Ba2Pd3Bi3 (Immm)

Ba2Pd3Bi3 was built from Ba2Pd3As3 (Immm; itself a constructed crystal) by replacing As by Bi.

The geometry is from r2SCAN (500 eV cutoff) under symmetry constraints. Values from the hybrid HSE06, PBEsol and the machine-learned potential PET-OMat-S follow a separate relaxation.

Computing times, on virtual CPUs of a shared Intel Xeon server
Method | k-points | One run
r2SCAN | 7×7×7 | 3.4 min on 4 CPUs
PBEsol | 7×7×7 | 7 min on 2 CPUs
HSE12s | 7×7×7 | 3 min on 16 CPUs
HSE06 | 7×7×7 | 3 min on 16 CPUs
PET-OMat-S | n/a | under 1 s on 1 CPU
One run is the wall time to compute the 16-atom cell from scratch, at fixed geometry with those k-points, plus any analysis of its bands, orbitals and charges, which differs between methods.

A machine-learned potential finds that this structure, once disturbed, distorts and gains at least 7 meV per atom. HSE06 tends to make a metal's bands too wide and its moments too large, so a GGA is often nearer to measurement. The density of states is a broadened average over interpolated bands, and can be 20% or more from the value at the Fermi level itself.

Property | Method and value
Formation energy (eV/atom) | r2SCAN gives −0.733, HSE06 gives −0.837, PBEsol gives −0.650, PET-OMat-S gives −0.613
Volume per atom (Å³) | r2SCAN gives 28.80, HSE06 gives 28.65, PBEsol gives 27.78, PET-OMat-S gives 29.42
Density of states within 0.4 eV of E_F (states/eV per atom) | r2SCAN gives 0.35, HSE06 gives 0.26, PBEsol gives 0.39

It has no band gap in r2SCAN, and the states at the Fermi level are mainly Bi p and Pd d. It has none in HSE12s or HSE06 either.

At 0 K, PBEsol finds a vibration that is very soft or unstable.

data_Ba2Pd3Bi3
_symmetry_space_group_name_H-M 'Immm'
_symmetry_Int_Tables_number 71
_cell_length_a 4.79
_cell_length_b 4.87
_cell_length_c 39.508
_cell_angle_alpha 90
_cell_angle_beta 90
_cell_angle_gamma 90
loop_
_atom_site_label
_atom_site_fract_x
_atom_site_fract_y
_atom_site_fract_z
Bi1 0 0 0.2834
Bi2 0 0 0.3625
Bi3 0.5 0 0.0395
Pd1 0 0 0
Pd2 0 0 0.5
Pd3 0.5 0 0.2487
Pd4 0.5 0 0.1089
Ba1 0 0 0.1758
Ba2 0 0.5 0.0679